Crystal record: Ti4C3Sb (R-3m)

This crystal was modelled from Ti4C3Bi (R-3m; itself a constructed crystal) by replacing Bi by Sb.

VASP relaxed the cell in r2SCAN, with PBE PAW potentials (C, Ti_sv, Sb), a 520 eV cutoff, Gaussian smearing of 0.1 eV. That geometry also served for RPA@r2SCAN (VASP). A copy was also relaxed with PBEsol (VASP) and the machine-learned potential PET-OMAD-S.

Computing times, on virtual CPUs of a shared Intel Xeon server
Method | k-points | One run
r2SCAN (VASP) | 13×13×13 | 3.4 min on 6 CPUs
PBEsol (VASP) | 13×13×13 | 4.3 min on 2 CPUs
RPA@r2SCAN (VASP) | n/a | 3.2 h on 16 CPUs
PET-OMAD-S | n/a | under 1 s on 1 CPU
One run is the wall time to compute the 8-atom cell from scratch, at fixed geometry with those k-points, plus any analysis of its bands, orbitals and charges, which differs between methods. The RPA's time for a cell covers about twenty starts of its program, on the primitive cell and several k-meshes, which count as one run.

The formation energy's elemental references include diamond-cubic C. The RPA's numerical error is about 5 meV per atom in a crystal with a clear gap and 15 in one without, or at times three times that, so it doesn't resolve smaller differences. The density of states is a broadened average over interpolated bands, and can be 20% or more from the value at the Fermi level itself.

The crystal is trigonal (R-3m). Its primitive cell in extended XYZ format, in Å:
8
Lattice="-3.1509 0 0 1.5754 -2.7287 0 1.5754 0.9096 11.7553" pbc="T T T"
C 0 0 0
C 0 0 9.222
C 0 -1.819 2.533
Ti 0 0 3.536
Ti 0 -1.819 8.219
Ti -1.575 -0.91 1.18
Ti 1.575 -0.91 10.576
Sb 1.575 -0.91 5.878

At 0 K, PET-OMAD-S finds no imaginary vibration in a supercell of 32 atoms.

Property | Method and value
Formation energy (eV/atom) | r2SCAN gives −0.906, PBEsol gives −0.831, RPA@r2SCAN gives −0.809, PET-OMAD-S gives −0.869
Volume per atom (Å³) | r2SCAN gives 12.63, PBEsol gives 12.30, PET-OMAD-S gives 12.25
Bulk modulus (GPa) | PET-OMAD-S gives 176
Density of states at E_F (states/eV per atom) | r2SCAN gives 0.66, PBEsol gives 0.68

It has no band gap in r2SCAN, and the states at the Fermi level are mainly Ti d.